Relaxed point defects in Ti2CoMn3 (P63/mmc)

Each is one defect in a periodic cell, named by the atoms that it adds and removes. Nearby atoms may have rearranged, and its site needn't be the most stable one. Unless it was free, the lattice is the bulk crystal's, which may come from another functional.

One Ti vacancy (Co16Mn48Ti31, net moment 124.7 μB), relaxed in r2SCAN:
95
Lattice="5.0553 8.756 0 5.0553 -8.756 0 0 0 -15.4484" pbc="T T T"
Ti 7.583 -1.458 -14.97
Ti 2.516 -1.34 -14.971
Ti 4.947 2.87 -14.971
Co 5.2 -5.92 -14.916
Mn 3.806 -3.659 -13.728
Mn 7.601 2.913 -13.728
Mn 6.296 5.122 -13.636
Mn 6.304 -3.649 -13.531
Mn 5.05 -1.461 -13.533
Mn 1.258 0.748 -13.534
Mn 3.78 0.737 -13.543
Mn 6.318 0.737 -13.533
Mn 8.841 0.745 -13.531
Mn 2.51 2.916 -13.534
Mn 3.787 5.117 -13.534
Mn 5.046 7.298 -13.534
Ti 5.062 -5.84 -12.182
Ti 7.576 -1.454 -12.089
Ti 2.519 -1.448 -12.12
Ti 5.042 2.922 -12.12
Co 2.538 -4.383 -11.697
Co 7.575 -4.373 -11.604
Co 5.048 0.005 -11.606
Co 10.103 0.006 -11.604
Ti 5.033 -2.932 -11.148
Ti 2.516 1.467 -11.118
Ti 7.584 1.487 -11.148
Ti 5.057 5.838 -11.136
Mn 5.045 -7.284 -9.675
Mn 3.784 -5.102 -9.702
Mn 6.304 -5.104 -9.675
Mn 2.52 -2.917 -9.706
Mn 7.574 -2.908 -9.667
Mn 1.259 -0.73 -9.67
Mn 3.778 -0.73 -9.675
Mn 6.315 -0.726 -9.67
Mn 8.833 -0.725 -9.667
Mn 5.05 1.473 -9.675
Mn 3.791 3.654 -9.67
Mn 6.315 3.656 -9.706
Ti 5.04 -2.916 -8.227
Ti 2.517 1.467 -8.224
Ti 7.574 1.473 -8.227
Ti 5.054 5.839 -8.223
Co 7.572 -4.371 -7.731
Co 5.044 0.008 -7.736
Co 10.1 0.008 -7.731
Co 7.572 4.385 -7.731
Ti 5.038 -5.826 -7.238
Ti 2.515 -1.46 -7.241
Ti 7.574 -1.453 -7.242
Ti 5.051 2.931 -7.241
Mn 3.781 -3.641 -5.765
Mn 6.299 -3.638 -5.795
Mn 5.04 -1.457 -5.798
Mn 1.254 0.745 -5.798
Mn 3.773 0.742 -5.799
Mn 6.311 0.743 -5.798
Mn 8.829 0.744 -5.795
Mn 2.511 2.922 -5.798
Mn 7.572 2.926 -5.765
Mn 3.785 5.115 -5.785
Mn 5.047 7.3 -5.785
Mn 6.315 5.111 -5.742
Ti 7.571 -1.451 -4.354
Ti 5.015 -5.813 -4.317
Ti 2.515 -1.458 -4.329
Ti 5.049 2.931 -4.329
Co 5.041 -8.727 -3.856
Co 7.552 -4.378 -3.856
Co 5.041 0.009 -3.866
Co 2.561 -4.396 -3.764
Ti 2.504 1.474 -3.372
Ti 5.038 5.848 -3.358
Ti 5.05 -2.899 -3.345
Ti 7.564 1.456 -3.345
Mn 5.025 -7.263 -1.909
Mn 6.276 -5.096 -1.909
Mn 7.573 -2.907 -1.932
Mn 1.255 -0.705 -1.937
Mn 3.772 -0.715 -1.939
Mn 6.312 -0.724 -1.94
Mn 8.833 -0.725 -1.932
Mn 5.034 1.471 -1.939
Mn 3.766 3.645 -1.937
Mn 2.506 -2.883 -1.85
Mn 6.279 3.651 -1.85
Mn 3.761 -5.089 -1.512
Ti 5.171 -2.856 -0.498
Ti 7.587 1.33 -0.498
Ti 2.454 1.503 -0.477
Ti 4.949 5.9 -0.504
Co 5.047 -8.733 -0.008
Co 7.56 -4.38 -0.008
Co 5.046 0.006 -0.013

One Mn vacancy (Co16Mn47Ti32, net moment 117.9 μB), relaxed in r2SCAN:
95
Lattice="5.0553 8.756 0 5.0553 -8.756 0 0 0 -15.4484" pbc="T T T"
Co 0.027 0.005 -15.44
Co 5.029 0.005 -15.44
Co 2.528 4.172 -15.403
Ti 4.957 -5.847 -14.976
Ti 2.528 -1.451 -14.961
Ti 5.154 2.909 -14.976
Ti 7.583 -1.502 -14.944
Mn 6.299 -3.757 -13.517
Mn 3.787 -3.651 -13.517
Mn 5.036 -1.473 -13.517
Mn 6.322 0.722 -13.517
Mn 8.844 0.722 -13.517
Mn 1.282 0.875 -13.517
Mn 3.773 0.875 -13.517
Mn 7.583 2.903 -13.517
Mn 3.812 4.998 -13.517
Mn 6.323 5.105 -13.517
Mn 5.074 7.283 -13.517
Ti 4.957 -5.847 -12.059
Ti 2.528 -1.451 -12.074
Ti 7.583 -1.502 -12.091
Ti 5.154 2.909 -12.059
Co 0.027 0.005 -11.594
Co 5.029 0.005 -11.594
Co 2.528 4.172 -11.632
Co 7.583 4.363 -11.587
Ti 5.038 -2.942 -11.107
Ti 7.583 1.423 -11.1
Ti 5.072 5.814 -11.107
Ti 2.528 1.459 -11.036
Mn 6.305 -5.137 -9.663
Mn 7.583 -2.963 -9.727
Mn 2.528 -2.932 -9.662
Mn 1.27 -0.751 -9.655
Mn 3.786 -0.751 -9.655
Mn 6.322 -0.765 -9.679
Mn 8.844 -0.765 -9.679
Mn 3.805 3.619 -9.663
Mn 5.04 -7.316 -9.647
Mn 3.791 -5.134 -9.646
Mn 5.07 1.44 -9.647
Mn 6.32 3.622 -9.646
Ti 5.054 -2.943 -8.22
Ti 2.528 1.432 -8.212
Ti 7.583 1.428 -8.212
Ti 5.056 5.813 -8.22
Co 5.061 -0.031 -7.727
Co 2.528 4.357 -7.735
Co 7.583 4.359 -7.722
Co 5.05 8.725 -7.727
Ti 5.052 -5.861 -7.233
Ti 2.528 -1.485 -7.233
Ti 7.583 -1.5 -7.249
Ti 5.058 2.895 -7.233
Mn 3.797 -3.67 -5.793
Mn 6.315 -3.673 -5.793
Mn 5.057 -1.493 -5.793
Mn 1.267 0.705 -5.793
Mn 3.789 0.705 -5.793
Mn 6.326 0.702 -5.793
Mn 8.839 0.702 -5.793
Mn 2.528 2.889 -5.793
Mn 7.583 2.888 -5.793
Mn 3.796 5.083 -5.793
Mn 6.314 5.086 -5.793
Mn 5.053 7.263 -5.793
Ti 5.052 -5.861 -4.353
Ti 2.528 -1.485 -4.353
Ti 5.058 2.895 -4.353
Ti 7.583 -1.5 -4.337
Co 5.061 -0.031 -3.859
Co 2.528 4.357 -3.851
Co 7.583 4.359 -3.865
Co 5.05 8.725 -3.859
Ti 5.054 -2.943 -3.366
Ti 2.528 1.432 -3.375
Ti 7.583 1.428 -3.375
Ti 5.056 5.813 -3.366
Mn 5.04 -7.316 -1.939
Mn 3.791 -5.134 -1.941
Mn 6.305 -5.137 -1.924
Mn 7.583 -2.963 -1.859
Mn 2.528 -2.932 -1.924
Mn 1.27 -0.751 -1.931
Mn 3.786 -0.751 -1.931
Mn 6.322 -0.765 -1.907
Mn 8.844 -0.765 -1.907
Mn 5.07 1.44 -1.939
Mn 3.805 3.619 -1.924
Mn 6.32 3.622 -1.941
Ti 2.528 1.459 -0.55
Ti 5.038 -2.942 -0.479
Ti 7.583 1.423 -0.487
Ti 5.072 5.814 -0.479
Co 7.583 4.363 0.001

One Co vacancy (Co15Mn48Ti32, net moment 120.1 μB), relaxed in r2SCAN:
95
Lattice="5.0553 8.756 0 5.0553 -8.756 0 0 0 -15.4484" pbc="T T T"
Ti 5.055 -5.72 -14.953
Ti 2.629 -1.518 -14.953
Ti 7.481 -1.518 -14.953
Ti 5.055 2.919 -14.962
Mn 1.279 0.738 -13.639
Mn 8.832 0.738 -13.639
Mn 5.055 7.28 -13.639
Mn 3.796 -3.646 -13.521
Mn 6.315 -3.646 -13.521
Mn 5.055 -1.464 -13.521
Mn 3.79 0.734 -13.518
Mn 6.32 0.734 -13.518
Mn 2.531 2.915 -13.518
Mn 7.58 2.915 -13.518
Mn 3.796 5.107 -13.518
Mn 6.315 5.107 -13.518
Ti 5.055 -5.827 -12.098
Ti 2.537 -1.465 -12.098
Ti 7.574 -1.465 -12.098
Ti 5.055 2.919 -12.072
Co 0 0 -11.663
Co 2.527 -4.378 -11.59
Co 5.055 0.001 -11.59
Co 2.528 4.378 -11.59
Ti 5.055 -2.919 -11.1
Ti 2.517 1.453 -11.124
Ti 7.593 1.453 -11.124
Ti 5.055 5.849 -11.124
Mn 5.055 -7.297 -9.686
Mn 3.796 -5.113 -9.66
Mn 6.314 -5.113 -9.66
Mn 2.526 -2.912 -9.66
Mn 7.585 -2.912 -9.66
Mn 1.264 -0.729 -9.686
Mn 3.785 -0.731 -9.66
Mn 6.326 -0.731 -9.66
Mn 8.847 -0.729 -9.686
Mn 5.055 1.465 -9.657
Mn 3.796 3.646 -9.657
Mn 6.314 3.646 -9.657
Ti 5.055 -2.919 -8.214
Ti 2.522 1.456 -8.215
Ti 7.588 1.456 -8.215
Ti 5.055 5.843 -8.215
Co 2.528 -4.378 -7.724
Co 0 0 -7.724
Co 5.055 0 -7.724
Co 2.528 4.378 -7.724
Ti 5.055 -5.843 -7.233
Ti 2.522 -1.456 -7.233
Ti 7.588 -1.456 -7.233
Ti 5.055 2.919 -7.234
Mn 3.796 -3.646 -5.792
Mn 6.314 -3.646 -5.792
Mn 5.055 -1.465 -5.792
Mn 1.264 0.729 -5.762
Mn 3.785 0.731 -5.789
Mn 6.326 0.731 -5.789
Mn 8.847 0.729 -5.762
Mn 2.526 2.912 -5.789
Mn 7.585 2.912 -5.789
Mn 3.796 5.113 -5.789
Mn 6.314 5.113 -5.789
Mn 5.055 7.297 -5.762
Ti 5.055 -5.849 -4.324
Ti 2.517 -1.453 -4.324
Ti 7.593 -1.453 -4.324
Ti 5.055 2.919 -4.348
Co 2.528 -4.378 -3.858
Co 5.055 -0.001 -3.858
Co 2.527 4.378 -3.858
Co 0 0 -3.786
Ti 5.055 -2.919 -3.376
Ti 2.537 1.465 -3.351
Ti 7.574 1.465 -3.351
Ti 5.055 5.827 -3.351
Mn 3.796 -5.107 -1.93
Mn 6.315 -5.107 -1.93
Mn 2.531 -2.915 -1.93
Mn 7.58 -2.915 -1.93
Mn 3.79 -0.734 -1.93
Mn 6.32 -0.734 -1.93
Mn 5.055 1.464 -1.927
Mn 3.796 3.646 -1.927
Mn 6.315 3.646 -1.927
Mn 5.055 -7.28 -1.81
Mn 1.279 -0.738 -1.81
Mn 8.832 -0.738 -1.81
Ti 5.055 -2.919 -0.486
Ti 2.629 1.518 -0.495
Ti 7.481 1.518 -0.495
Ti 5.055 5.72 -0.495
Co 2.528 -4.378 0
Co 5.055 0 0
Co 2.528 4.378 0
